Relaxed point defects in TiGeNi (F-43m)

Each is one defect in a periodic cell, named by the atoms that it adds and removes. Nearby atoms may have rearranged, and its site needn't be the most stable one. Unless it was free, the lattice is the bulk crystal's, which may come from another functional.

One Ti vacancy (Ge16Ni16Ti15, charge -1, atomic moments summing to 0.9 μB), relaxed in r2SCAN+rVV10:
47
Lattice="-5.6035 5.6035 -5.6035 5.6035 5.6035 -5.6035 -5.6035 -5.6035 -5.6035" pbc="T T T"
Ti -5.582 2.82 -14.023
Ni -4.186 4.189 -12.601
Ti -5.598 0.003 -11.208
Ge -2.795 0.005 -11.207
Ge -5.603 2.801 -11.206
Ti -2.787 2.789 -11.189
Ge -0.002 2.803 -11.208
Ge -2.801 5.605 -11.206
Ni -9.84 1.353 -9.856
Ni -4.212 1.418 -9.792
Ni -1.419 4.21 -9.789
Ti -5.584 -2.814 -8.389
Ti -8.421 -0.023 -8.42
Ge -5.603 0.003 -8.409
Ti -2.787 0.022 -8.422
Ge -0.002 0.003 -8.402
Ge -8.43 2.776 -8.434
Ti -5.632 2.82 -8.389
Ge -2.825 2.827 -8.382
Ti -0.015 2.789 -8.421
Ge -5.601 5.605 -8.42
Ti -2.817 5.634 -8.389
Ge -0.001 5.604 -8.403
Ti 2.816 5.58 -8.39
Ni -4.186 -1.391 -7.023
Ni -7.02 1.392 -7.022
Ni -1.42 1.422 -6.999
Ni 1.392 4.192 -7.018
Ni -4.249 4.254 -6.953
Ni -1.389 7.018 -7.018
Ti -2.818 -2.815 -5.629
Ti -5.604 -0.004 -5.604
Ge -2.801 0.002 -5.605
Ti 0 0.002 -5.608
Ge -5.6 2.785 -5.605
Ti -2.816 2.819 -5.575
Ge 0 2.807 -5.605
Ti 2.817 2.821 -5.632
Ge -2.793 5.603 -5.607
Ni 4.245 4.245 -4.255
Ni -1.417 -1.415 -4.213
Ni -4.187 1.393 -4.189
Ni 1.417 1.419 -4.213
Ni -1.389 4.193 -4.193
Ge -2.779 2.779 -2.78
Ge 2.828 2.828 -2.829
Ni -1.365 1.358 -1.367

One Ge vacancy (Ge15Ni16Ti16, charge -2, atomic moments summing to 1.6 μB), relaxed in r2SCAN+rVV10:
47
Lattice="-5.6035 5.6035 -5.6035 5.6035 5.6035 -5.6035 -5.6035 -5.6035 -5.6035" pbc="T T T"
Ni -7.008 1.407 -12.612
Ni -4.199 4.205 -12.617
Ge -8.404 0.005 -11.206
Ti -5.614 0.009 -11.202
Ge -5.599 2.795 -11.21
Ti -2.802 2.802 -11.215
Ti -5.596 5.608 -11.217
Ge -2.8 5.608 -11.215
Ni -7.007 -1.399 -9.805
Ni -4.198 1.399 -9.811
Ni 1.359 1.379 -9.836
Ni -6.961 4.224 -9.837
Ni -1.404 4.204 -9.81
Ni -1.401 9.803 -9.817
Ge -5.599 -0.002 -8.413
Ti -2.8 -0.005 -8.41
Ge -0.002 0.001 -8.402
Ti -8.398 0.084 -8.406
Ti -5.627 2.797 -8.405
Ge -2.802 2.802 -8.406
Ti 0.025 2.808 -8.403
Ti 2.795 5.518 -8.406
Ge -5.602 5.603 -8.403
Ti -2.803 5.608 -8.41
Ge -0.004 5.606 -8.413
Ti -0.001 8.405 -8.41
Ni -4.198 -1.407 -7.008
Ni -6.953 1.37 -6.983
Ni -1.403 1.398 -7.007
Ni -4.2 4.205 -7.007
Ni 1.349 4.234 -6.982
Ti 2.801 2.802 -5.707
Ge -5.607 -2.794 -5.607
Ti -5.593 -0.009 -5.599
Ge -2.803 -0.005 -5.603
Ge -5.6 2.806 -5.606
Ti -2.802 2.802 -5.605
Ge -0.004 2.798 -5.606
Ge 2.8 5.599 -5.612
Ti -2.801 -2.802 -5.535
Ni -4.2 1.398 -4.202
Ni 1.401 1.404 -4.213
Ge -2.802 2.801 -2.804
Ti 0.001 2.802 -2.807
Ge 2.802 2.802 -2.815
Ni -1.403 1.397 -1.41
Ti -0.007 -0.004 -0.009

One Ge vacancy (Ge15Ni16Ti16, charge -4), relaxed in r2SCAN+rVV10:
47
Lattice="-5.6035 5.6035 -5.6035 5.6035 5.6035 -5.6035 -5.6035 -5.6035 -5.6035" pbc="T T T"
Ni -7.014 1.41 -12.606
Ni -4.192 4.211 -12.622
Ni -1.348 6.943 -12.552
Ti -5.64 0.035 -11.176
Ge -2.82 0.008 -11.203
Ge -5.6 2.818 -11.214
Ti -2.802 2.802 -11.211
Ti -5.568 5.638 -11.245
Ge -2.783 5.596 -11.202
Ti -8.404 2.802 -11.08
Ni -9.857 1.341 -9.87
Ni -7.012 -1.394 -9.802
Ni -4.217 1.413 -9.799
Ni -1.386 4.19 -9.798
Ge -5.601 -0.001 -8.392
Ti -2.801 0.001 -8.409
Ge -0.003 -0.003 -8.424
Ti -8.403 0.13 -8.41
Ti -5.741 2.799 -8.41
Ge -2.802 2.802 -8.41
Ti 0.138 2.804 -8.409
Ti -2.802 5.601 -8.409
Ge -0.002 5.605 -8.393
Ti 0 8.405 -8.41
Ni -4.192 -1.41 -7.002
Ni -1.387 1.415 -7.022
Ni -4.217 4.188 -7.023
Ni 1.347 4.263 -6.949
Ti 2.801 2.802 -5.736
Ge -5.607 -2.817 -5.611
Ti -5.567 -0.034 -5.573
Ge -2.783 0.009 -5.615
Ge -5.601 2.786 -5.606
Ti -2.802 2.803 -5.611
Ge -0.002 2.818 -5.606
Ge -2.82 5.594 -5.616
Ni -1.349 -1.341 -4.267
Ni -4.194 1.393 -4.199
Ni 1.408 1.409 -4.216
Ni 4.195 4.194 -4.217
Ti -2.804 -0.13 -2.805
Ge 0.003 0.003 -2.82
Ge -2.801 2.802 -2.804
Ti 0 2.802 -2.805
Ge 2.802 2.803 -2.807
Ni -1.411 1.392 -1.414
Ti -0.035 -0.034 -0.038

One Ge vacancy (Ge15Ni16Ti16, charge -1, atomic moments summing to 2.3 μB), relaxed in r2SCAN+rVV10:
47
Lattice="-5.6035 5.6035 -5.6035 5.6035 5.6035 -5.6035 -5.6035 -5.6035 -5.6035" pbc="T T T"
Ni -4.203 4.199 -12.613
Ti -11.201 0.004 -11.209
Ge -5.604 2.789 -11.208
Ti -2.802 2.802 -11.21
Ge -2.813 5.603 -11.21
Ni -9.826 1.377 -9.835
Ni -4.2 1.401 -9.81
Ni -1.403 4.202 -9.81
Ni -1.398 9.807 -9.809
Ti -8.404 0.036 -8.409
Ge -5.604 0.002 -8.421
Ti -2.802 0.002 -8.409
Ge 0.002 0.003 -8.397
Ti -5.646 2.801 -8.409
Ge -2.802 2.802 -8.41
Ti 0.043 2.803 -8.409
Ti -2.801 5.601 -8.409
Ge 0.001 5.602 -8.421
Ti 0 8.405 -8.409
Ni -4.203 -1.401 -7.012
Ni -6.984 1.377 -6.985
Ni -1.403 1.402 -7.011
Ni -4.201 4.201 -7.011
Ni 1.381 4.226 -6.985
Ni -1.4 7.004 -7.012
Ge -5.602 -2.789 -5.605
Ti -2.801 -2.802 -5.571
Ti -5.61 0.004 -5.612
Ge -2.813 0.001 -5.608
Ti -0.006 -0.004 -5.605
Ge -5.604 2.815 -5.609
Ti -2.802 2.802 -5.612
Ge 0.001 2.789 -5.609
Ti 2.802 2.802 -5.64
Ge -2.79 5.602 -5.608
Ti 0.007 5.598 -5.613
Ge 2.814 5.604 -5.606
Ni -1.38 -1.377 -4.231
Ni -4.205 1.404 -4.208
Ni 1.398 1.399 -4.205
Ni -1.399 4.199 -4.208
Ti -2.803 -0.034 -2.806
Ge -0.001 -0.002 -2.793
Ge -2.802 2.802 -2.806
Ti 0.001 2.803 -2.806
Ge 2.802 2.802 -2.807
Ni -1.399 1.404 -1.406

One Ge vacancy (Ge15Ni16Ti16, charge -3, atomic moments summing to 0.8 μB), loosely relaxed in r2SCAN+rVV10:
47
Lattice="-5.6035 5.6035 -5.6035 5.6035 5.6035 -5.6035 -5.6035 -5.6035 -5.6035" pbc="T T T"
Ni -4.253 6.94 -15.449
Ge -5.611 5.593 -14.017
Ni -7.018 1.414 -12.6
Ni -4.202 4.2 -12.613
Ti -5.631 0.025 -11.19
Ge -2.814 0.005 -11.207
Ge -5.605 2.806 -11.206
Ti -2.799 2.803 -11.212
Ge -2.792 5.605 -11.213
Ti -8.411 2.793 -11.06
Ni -4.203 1.405 -9.802
Ni -1.391 4.202 -9.806
Ge -5.598 -0.006 -8.41
Ti -2.799 -0.003 -8.407
Ti -8.41 0.067 -8.417
Ti -5.654 2.799 -8.409
Ge -2.787 2.803 -8.409
Ti 0.1 2.804 -8.408
Ti 2.793 5.536 -8.401
Ti -2.799 5.606 -8.41
Ge -0.007 5.612 -8.405
Ti -0.009 8.405 -8.408
Ni -4.193 -1.41 -6.996
Ni -6.955 1.352 -6.989
Ni -1.391 1.403 -7.015
Ni -4.205 4.196 -7.019
Ni 1.348 4.266 -6.975
Ti 2.794 2.81 -5.757
Ge -5.604 -2.81 -5.605
Ti -5.586 -0.017 -5.594
Ge -2.792 -0.001 -5.606
Ti 0.018 0.017 -5.622
Ge -5.607 2.797 -5.612
Ti -2.799 2.801 -5.61
Ge 0.002 2.812 -5.611
Ge -2.814 5.597 -5.612
Ti 5.577 5.579 -5.628
Ni -1.351 -1.351 -4.229
Ni -4.204 1.404 -4.207
Ni 1.408 1.409 -4.221
Ni -1.403 4.199 -4.204
Ni 4.19 4.191 -4.222
Ge 0.006 0.007 -2.804
Ge -2.803 2.802 -2.805
Ti 0.009 2.802 -2.806
Ge 2.8 2.802 -2.807
Ni -1.405 1.403 -1.41

Ti in place of one Ni atom (Ge16Ni15Ti17, charge +4), relaxed in r2SCAN+rVV10:
48
Lattice="-5.6035 5.6035 -5.6035 5.6035 5.6035 -5.6035 -5.6035 -5.6035 -5.6035" pbc="T T T"
Ti -2.884 5.637 -14.05
Ge -5.588 5.427 -13.867
Ni -7.017 1.388 -12.589
Ni -4.176 4.145 -12.561
Ni -1.439 7.004 -12.64
Ge -8.509 0.03 -11.21
Ti -5.624 0.005 -11.177
Ge -2.775 0.016 -11.166
Ti -8.339 2.793 -11.206
Ge -5.607 2.776 -11.187
Ti -2.859 2.756 -11.167
Ti -5.587 5.557 -11.16
Ge -2.78 5.586 -11.231
Ti -2.761 8.414 -11.208
Ti 0.427 1.561 -9.914
Ni -7.039 -1.38 -9.812
Ni -4.212 1.373 -9.788
Ni -7.016 4.177 -9.8
Ni -1.324 4.163 -9.823
Ni -4.153 6.976 -9.817
Ni -1.365 9.786 -9.787
Ge -5.562 5.581 -8.461
Ge -8.382 -2.789 -8.396
Ge -5.64 -0.005 -8.408
Ti -2.79 -0.02 -8.401
Ti -5.627 2.768 -8.414
Ge -2.792 2.752 -8.429
Ge 2.677 2.8 -8.445
Ti -2.757 5.569 -8.417
Ge 0.044 5.673 -8.395
Ti 0.019 8.348 -8.37
Ge -2.785 8.385 -8.405
Ti -0.112 3.088 -8.079
Ni -4.154 4.122 -7.073
Ni -6.922 -4.197 -6.969
Ni -4.164 -1.395 -7.018
Ni -1.354 1.365 -7.016
Ni 1.457 4.273 -6.928
Ge -5.886 -2.41 -6.002
Ti -5.66 5.309 -5.834
Ge -2.782 -0.01 -5.595
Ti -5.56 0.115 -5.585
Ge -5.57 2.741 -5.605
Ti -2.759 2.791 -5.621
Ge 0.037 2.789 -5.539
Ni -4.149 1.408 -4.192
Ti 0.045 2.771 -2.915
Ti -2.752 0.004 -2.774

Ti in place of one Ni atom (Ge16Ni15Ti17, charge -1, atomic moments summing to 1.1 μB), loosely relaxed in r2SCAN+rVV10:
48
Lattice="-5.6035 5.6035 -5.6035 5.6035 5.6035 -5.6035 -5.6035 -5.6035 -5.6035" pbc="T T T"
Ti -2.752 5.54 -13.951
Ge -5.644 5.554 -13.968
Ni -4.205 4.169 -12.581
Ge -2.811 0.009 -11.205
Ge -5.59 2.79 -11.198
Ti -2.8 2.809 -11.214
Ge -0.034 2.828 -11.236
Ge -2.815 5.616 -11.2
Ti -9.79 1.39 -9.796
Ni -4.201 1.4 -9.813
Ni -6.969 4.23 -9.81
Ni -1.442 4.239 -9.813
Ni -1.428 9.772 -9.812
Ti -5.607 -2.796 -8.409
Ge -5.596 0.01 -8.419
Ti -2.801 -0.008 -8.404
Ge -8.345 2.838 -8.361
Ti -5.596 2.808 -8.403
Ge -2.817 2.796 -8.423
Ti -0.076 2.872 -8.352
Ti -2.801 5.603 -8.41
Ge 0.007 5.616 -8.421
Ti -0.005 8.397 -8.405
Ni -4.204 -1.37 -7.042
Ni -6.972 1.398 -6.978
Ni -1.431 1.4 -6.982
Ni -4.201 4.172 -7.035
Ni 1.402 4.226 -6.985
Ni -1.371 7.003 -7.038
Ti -2.736 -2.728 -5.682
Ti -5.657 5.535 -5.667
Ti -5.608 -0.007 -5.609
Ge -2.813 0.012 -5.599
Ti -0.004 -0.004 -5.605
Ge -5.593 2.781 -5.597
Ti -2.799 2.794 -5.613
Ge 0.012 2.79 -5.595
Ti 2.805 2.805 -5.603
Ge -2.749 5.556 -5.644
Ti 0.006 5.595 -5.618
Ni -4.202 1.398 -4.208
Ni 1.398 1.403 -4.207
Ni -1.37 4.17 -4.211
Ti -2.794 0.002 -2.801
Ge 0.006 0.013 -2.816
Ge -2.81 2.789 -2.813
Ge 2.788 2.795 -2.82
Ni -1.431 1.404 -1.434

Ti in place of one Ni atom (Ge16Ni15Ti17, charge -3, atomic moments summing to 0.9 μB), loosely relaxed in r2SCAN+rVV10:
48
Lattice="-5.6035 5.6035 -5.6035 5.6035 5.6035 -5.6035 -5.6035 -5.6035 -5.6035" pbc="T T T"
Ti -2.803 5.586 -13.997
Ge -5.653 5.55 -13.947
Ni -4.207 4.163 -12.571
Ge -2.796 0.008 -11.201
Ge -5.604 2.793 -11.197
Ti -2.79 2.805 -11.208
Ti -5.597 5.604 -11.206
Ge -2.807 5.612 -11.202
Ni -4.199 1.402 -9.808
Ni -6.977 4.229 -9.806
Ni -1.43 4.238 -9.812
Ni -4.2 7.005 -9.807
Ni -1.43 9.77 -9.799
Ge -5.605 0.011 -8.415
Ti -2.79 0.002 -8.404
Ge -8.367 2.833 -8.377
Ti -5.611 2.803 -8.405
Ge -2.792 2.791 -8.416
Ti 0.005 2.813 -8.394
Ge -5.597 5.607 -8.417
Ti -2.804 5.604 -8.406
Ge 0.01 5.61 -8.412
Ti 2.8 5.6 -8.405
Ge -2.806 8.398 -8.413
Ti 0.008 8.402 -8.406
Ni -4.206 -1.361 -7.048
Ni -6.978 1.404 -6.982
Ni -1.43 1.398 -6.97
Ni -4.185 4.16 -7.05
Ni 1.412 4.238 -6.971
Ni -1.37 7 -7.037
Ge -5.653 -2.737 -5.659
Ti -2.8 -2.786 -5.626
Ti -5.599 0.004 -5.607
Ge -2.806 0.007 -5.596
Ge -5.597 2.791 -5.601
Ti -2.804 2.804 -5.604
Ge 0.01 2.797 -5.597
Ti 2.8 2.804 -5.61
Ti -5.613 5.563 -5.645
Ge -2.744 5.561 -5.649
Ti 0 5.602 -5.608
Ti -4.248 -4.246 -4.252
Ni -4.2 1.401 -4.204
Ni -1.371 4.174 -4.21
Ge -2.807 2.797 -2.81
Ti 0.007 2.804 -2.808
Ni -1.429 1.411 -1.44

Ni in place of one Ti atom (Ge16Ni17Ti15, charge -1, atomic moments summing to 2.7 μB), relaxed in r2SCAN+rVV10:
48
Lattice="-5.6035 5.6035 -5.6035 5.6035 5.6035 -5.6035 -5.6035 -5.6035 -5.6035" pbc="T T T"
Ti -5.598 2.822 -13.991
Ni -6.993 1.405 -12.609
Ni -4.193 4.2 -12.598
Ni -1.412 6.992 -12.617
Ge -8.429 0.009 -11.198
Ge -2.851 0.029 -11.172
Ti -8.418 2.788 -11.224
Ge -5.599 2.799 -11.199
Ti -2.779 2.817 -11.201
Ge -2.802 5.61 -11.202
Ge 0.025 8.346 -11.171
Ni -6.993 -1.401 -9.802
Ni -1.398 -1.399 -9.797
Ni -9.816 1.385 -9.824
Ni -4.205 1.417 -9.792
Ni -1.405 4.211 -9.8
Ge -8.396 -2.808 -8.396
Ti -5.6 -2.785 -8.382
Ge -2.791 -2.792 -8.41
Ti -8.418 -0.016 -8.418
Ge -5.598 0.008 -8.408
Ti -2.781 0.008 -8.389
Ge 0.011 0.011 -8.426
Ti -5.618 2.818 -8.387
Ge -2.809 2.809 -8.399
Ti -0.016 2.792 -8.414
Ti -2.787 5.609 -8.379
Ge 0.005 5.608 -8.402
Ti 2.813 5.592 -8.39
Ni -7 -4.191 -7.001
Ni -4.193 -1.391 -7.007
Ni -1.406 1.408 -6.997
Ni -4.186 4.208 -7
Ni 1.385 4.196 -7.011
Ni -6.48 4.717 -6.499
Ge -5.592 -2.82 -5.592
Ti -5.605 -0.015 -5.606
Ge -2.803 0.004 -5.596
Ti -0.002 -0.002 -5.621
Ti -2.788 2.828 -5.599
Ge 0.003 2.805 -5.599
Ti 2.811 2.814 -5.613
Ti -0.012 5.602 -5.606
Ni -1.412 -1.41 -4.215
Ni -4.185 1.4 -4.185
Ni 1.418 1.419 -4.205
Ge 0.029 0.034 -2.868
Ge -2.817 -2.816 -2.816

Ni in place of one Ge atom (Ge15Ni17Ti16, charge -2, atomic moments summing to 1.8 μB), loosely relaxed in r2SCAN+rVV10:
48
Lattice="-5.6035 5.6035 -5.6035 5.6035 5.6035 -5.6035 -5.6035 -5.6035 -5.6035" pbc="T T T"
Ti -2.816 5.667 -13.992
Ni -7.017 1.398 -12.597
Ni -4.208 4.197 -12.6
Ti -5.627 0.008 -11.184
Ge -2.82 0 -11.19
Ge -5.608 2.798 -11.197
Ti -2.81 2.793 -11.199
Ge -0.012 2.789 -11.201
Ge -2.801 5.594 -11.194
Ti 0.008 5.58 -11.184
Ge 0 8.389 -11.192
Ni -7.016 -1.405 -9.795
Ni -4.215 1.401 -9.79
Ni 1.352 1.367 -9.82
Ni -6.968 4.224 -9.825
Ni -1.408 4.192 -9.795
Ni 1.399 6.986 -9.791
Ge -5.609 -0.009 -8.394
Ti -2.809 -0.009 -8.398
Ge -0.015 -0.015 -8.402
Ni -8.429 2.774 -8.432
Ti -5.671 2.808 -8.382
Ge -2.81 2.796 -8.393
Ti 0.04 2.791 -8.393
Ti 2.808 5.507 -8.381
Ti -2.81 5.6 -8.397
Ge -0.01 5.599 -8.392
Ti -0.007 8.397 -8.396
Ge 2.795 8.393 -8.393
Ni -4.206 -1.412 -6.994
Ni -6.966 1.359 -6.969
Ni -1.41 1.394 -6.996
Ni -4.21 4.194 -6.997
Ni 1.345 4.23 -6.966
Ni 4.193 6.991 -6.998
Ti 2.804 2.805 -5.696
Ge -2.803 -0.005 -5.594
Ti 0.009 0.008 -5.609
Ti -2.81 2.794 -5.59
Ge -0.01 2.8 -5.592
Ge -2.816 5.594 -5.595
Ti 5.578 5.579 -5.609
Ti -2.812 -2.806 -5.521
Ni 1.401 1.403 -4.208
Ni 4.19 4.189 -4.205
Ge 0.003 0.002 -2.8
Ti -0.007 2.795 -2.794
Ge 2.795 2.796 -2.801

Ni in place of one Ge atom (Ge15Ni17Ti16, charge -1, atomic moments summing to 1 μB), loosely relaxed in r2SCAN+rVV10:
48
Lattice="-5.6035 5.6035 -5.6035 5.6035 5.6035 -5.6035 -5.6035 -5.6035 -5.6035" pbc="T T T"
Ti -2.812 5.677 -14.003
Ni -4.204 4.204 -12.607
Ge -8.414 -0.005 -11.197
Ti -5.619 -0.002 -11.189
Ge -2.814 -0.006 -11.192
Ge -5.6 2.787 -11.206
Ti -2.808 2.794 -11.206
Ge -0.02 2.795 -11.211
Ti -5.606 5.599 -11.205
Ge -2.814 5.608 -11.203
Ti -0.006 5.594 -11.193
Ge 0.007 8.403 -11.185
Ni -7.02 -1.4 -9.792
Ni -1.406 -1.407 -9.794
Ni -4.205 1.398 -9.796
Ni 1.351 1.392 -9.823
Ni -6.963 4.191 -9.823
Ni -1.416 4.201 -9.807
Ni 1.4 6.978 -9.788
Ti -5.618 -2.808 -8.396
Ge -2.81 -2.807 -8.397
Ge -5.61 -0.001 -8.401
Ti -2.808 -0.009 -8.394
Ge -0.011 -0.007 -8.397
Ti -5.612 2.808 -8.387
Ge -2.803 2.797 -8.394
Ti 0.01 2.795 -8.404
Ni 2.764 2.77 -8.428
Ti 2.803 5.487 -8.379
Ge -5.602 5.596 -8.397
Ti -2.809 5.602 -8.397
Ge -0.008 5.591 -8.396
Ti 0 8.395 -8.396
Ge 2.793 8.391 -8.396
Ni -4.215 -1.405 -7
Ni -6.97 1.402 -6.975
Ni -1.412 1.39 -6.991
Ni -4.2 4.197 -6.992
Ni 1.349 4.196 -6.962
Ni -1.41 6.996 -6.998
Ni 4.184 6.981 -7.007
Ti -2.818 -2.81 -5.556
Ge -2.812 -0.014 -5.589
Ti -2.809 2.791 -5.587
Ge -0.015 2.789 -5.586
Ti 2.804 2.814 -5.628
Ti 5.583 5.589 -5.606
Ni 1.393 1.397 -4.196

One interstitial Ti atom (Ge36Ni36Ti37, charge +4), relaxed in r2SCAN+rVV10:
109
Lattice="0 -5.6035 11.207 11.207 0 5.6035 -5.6035 11.207 0" pbc="T T T"
Ge -2.806 5.598 0.027
Ni 1.399 1.401 1.394
Ni -1.398 4.201 1.401
Ge 0.005 -0.004 2.772
Ti 2.815 -0.001 2.787
Ti 0.001 2.794 2.767
Ge 2.798 2.797 2.801
Ti -2.801 5.612 2.799
Ge -0.008 5.604 2.814
Ti 2.79 5.601 2.806
Ge -2.789 8.396 2.801
Ti 0.002 8.408 2.812
Ge 0.001 11.204 2.805
Ni 1.429 -1.424 4.178
Ni -1.399 1.401 4.239
Ni 4.2 1.4 4.203
Ni 1.405 4.208 4.198
Ni -1.396 7.006 4.21
Ni 4.195 7.003 4.201
Ni 1.401 9.807 4.204
Ti 0.111 -0.106 5.497
Ge 0.056 2.867 5.543
Ge 2.833 0 5.602
Ti 5.615 -0.002 5.602
Ge 8.408 -0.004 5.592
Ti 2.832 2.795 5.608
Ge 5.602 2.788 5.614
Ti 8.408 2.786 5.604
Ge -2.802 5.631 5.604
Ti 0.003 5.641 5.612
Ge 2.798 5.607 5.609
Ti 5.588 5.602 5.612
Ti -2.785 8.406 5.607
Ge 0.004 8.419 5.607
Ti 2.801 8.406 5.602
Ge 5.6 8.401 5.6
Ni 4.208 -1.392 7.011
Ti -1.4 1.399 7.004
Ni 1.364 1.401 7.005
Ni 7.012 1.397 7.006
Ni -1.401 4.172 7.007
Ni 4.195 4.2 7.004
Ni -4.2 7.007 7.008
Ni 1.4 7.013 7.007
Ni 7.006 7.006 6.998
Ni 4.204 9.808 6.999
Ti -0.001 -2.838 8.402
Ge 2.805 -2.788 8.404
Ti 5.609 -2.791 8.409
Ti 2.837 0.005 8.403
Ge 5.616 0.008 8.406
Ti 8.416 -0.001 8.37
Ge 2.825 2.806 8.41
Ti 5.6 2.802 8.397
Ge 8.406 2.801 8.38
Ti -2.795 5.64 8.407
Ge 0.001 5.638 8.41
Ti 2.809 5.619 8.407
Ge 5.592 5.614 8.394
Ge 2.806 8.409 8.402
Ti 5.606 8.396 8.391
Ge 0.059 -0.061 8.466
Ge -2.864 2.865 8.463
Ti 0.1 2.908 8.509
Ni 1.406 -1.405 9.813
Ni 6.998 -1.405 9.802
Ni -1.404 1.399 9.77
Ni 4.2 1.398 9.81
Ni -4.209 4.209 9.811
Ni 1.421 4.23 9.832
Ni 6.98 4.227 9.782
Ni -1.402 7.015 9.806
Ni 4.203 7.011 9.808
Ge 8.345 -0.06 11.148
Ti 8.304 2.908 11.106
Ge -0.003 -2.805 11.196
Ti 2.801 -2.802 11.208
Ge 5.6 -2.798 11.213
Ti 8.407 -2.837 11.21
Ti -0.005 0.002 11.242
Ge 2.788 0.003 11.211
Ti 5.568 -0.001 11.216
Ti -2.796 2.798 11.237
Ge -0.002 2.804 11.237
Ti 2.8 2.801 11.223
Ge 5.576 2.801 11.207
Ge -2.798 5.606 11.204
Ti 0 5.618 11.22
Ge 2.81 5.606 11.221
Ti 5.595 5.607 11.207
Ge 5.608 8.382 11.204
Ni 7.003 -4.2 12.612
Ni 4.193 -1.399 12.608
Ni 9.808 -1.365 12.608
Ni 1.392 1.397 12.613
Ni 7.039 1.4 12.609
Ni -1.4 4.203 12.605
Ni 4.202 4.196 12.613
Ti 5.589 -2.815 14.01
Ge 8.403 -2.83 14.009
Ge 5.572 -0.005 14.013
Ge 2.788 2.799 14.013
Ti 5.567 2.792 14.01
Ti 2.799 5.593 14.011
Ge 5.602 5.591 14.002
Ti 8.299 -0.108 14.116
Ni 9.81 -4.207 15.403
Ni 6.978 -1.428 15.435
Ti 5.606 5.598 16.8

One interstitial Ni atom (Ge36Ni37Ti36, charge +2, atomic moments summing to 1.9 μB), relaxed in r2SCAN+rVV10:
109
Lattice="0 -5.6035 11.207 11.207 0 5.6035 -5.6035 11.207 0" pbc="T T T"
Ge -2.803 5.602 0.005
Ni 1.398 1.401 1.402
Ni -1.401 4.202 1.4
Ge 0 0 2.793
Ti 2.81 -0.004 2.793
Ti 0.005 2.805 2.791
Ge 2.802 2.8 2.798
Ti -2.802 5.608 2.795
Ge -0.002 5.606 2.802
Ge -2.793 8.397 2.794
Ti 0.002 8.405 2.802
Ge 0.001 11.205 2.802
Ni 1.421 -1.42 4.182
Ni -1.401 1.401 4.238
Ni 4.197 1.397 4.203
Ni 1.411 4.213 4.19
Ni -1.399 7 4.205
Ni 4.203 7.005 4.199
Ni 1.4 9.807 4.202
Ti 0.067 -0.067 5.537
Ge 2.809 0 5.602
Ti 5.605 -0.002 5.603
Ge 8.403 -0.001 5.6
Ti 11.204 0.003 5.605
Ge 0.038 2.84 5.565
Ti 2.812 2.805 5.597
Ge 5.596 2.792 5.611
Ti 8.405 2.793 5.607
Ge -2.801 5.611 5.602
Ti 0.007 5.614 5.599
Ge 2.801 5.608 5.603
Ti 5.595 5.601 5.607
Ti -2.793 8.401 5.602
Ge 0.001 8.408 5.601
Ti 2.801 8.406 5.602
Ge 5.598 8.405 5.603
Ni 4.2 -1.398 7.004
Ni -1.397 1.4 7.006
Ni 1.363 1.401 7.004
Ni 7.007 1.399 7.008
Ni -1.401 4.167 7.004
Ni 4.194 4.201 7.005
Ni -4.202 7.006 7.004
Ni 1.397 7.004 7.003
Ni 7.006 7.004 6.995
Ni 4.202 9.81 7.004
Ti 0.007 -2.814 8.41
Ge 2.803 -2.801 8.405
Ge 0.04 -0.039 8.445
Ti 2.815 -0.005 8.41
Ge 5.603 0.001 8.402
Ti 8.402 -0.008 8.394
Ge -2.84 2.84 8.442
Ge 2.807 2.803 8.406
Ti 5.598 2.802 8.399
Ge 8.405 2.8 8.396
Ti -2.805 5.613 8.41
Ge -0.001 5.611 8.405
Ti 2.807 5.613 8.407
Ge 5.595 5.612 8.397
Ti -0.003 8.403 8.401
Ge 2.801 8.405 8.4
Ti 5.606 8.401 8.396
Ti 0.069 2.868 8.473
Ni 1.412 -1.411 9.817
Ni 6.993 -1.411 9.795
Ni -1.401 1.4 9.768
Ni 4.201 1.402 9.806
Ni -4.213 4.214 9.815
Ni 1.421 4.223 9.826
Ni 6.985 4.222 9.787
Ni -1.401 7.002 9.803
Ni 4.203 7.014 9.808
Ti 8.34 2.866 11.141
Ge 0 -2.804 11.207
Ti 2.807 -2.807 11.211
Ge 5.601 -2.803 11.207
Ti 8.402 -2.81 11.204
Ti 0.005 -0.005 11.219
Ge 2.801 0 11.208
Ti 5.594 -0.007 11.202
Ge 8.367 -0.039 11.169
Ti -2.806 2.806 11.215
Ge -0.001 2.802 11.214
Ti 2.807 2.802 11.215
Ge 5.594 2.802 11.207
Ge -2.801 5.605 11.207
Ti 0.004 5.611 11.214
Ge 2.81 5.61 11.216
Ti 5.6 5.609 11.206
Ge 5.605 8.399 11.205
Ni 7.006 -4.197 12.611
Ni 4.205 -1.398 12.608
Ni 9.808 -1.364 12.609
Ni 1.398 1.401 12.605
Ni 7.04 1.401 12.607
Ni -1.397 4.202 12.602
Ni 4.207 4.201 12.61
Ti 5.597 -2.81 14.01
Ge 8.404 -2.81 14.009
Ti 2.804 0.004 14.005
Ge 5.594 -0.002 14.008
Ge 2.798 2.803 14.009
Ti 5.594 2.804 14.014
Ti 2.803 5.602 14.01
Ge 5.601 5.603 14.007
Ti 8.339 -0.068 14.074
Ni 9.806 -4.199 15.407
Ni 6.984 -1.421 15.428
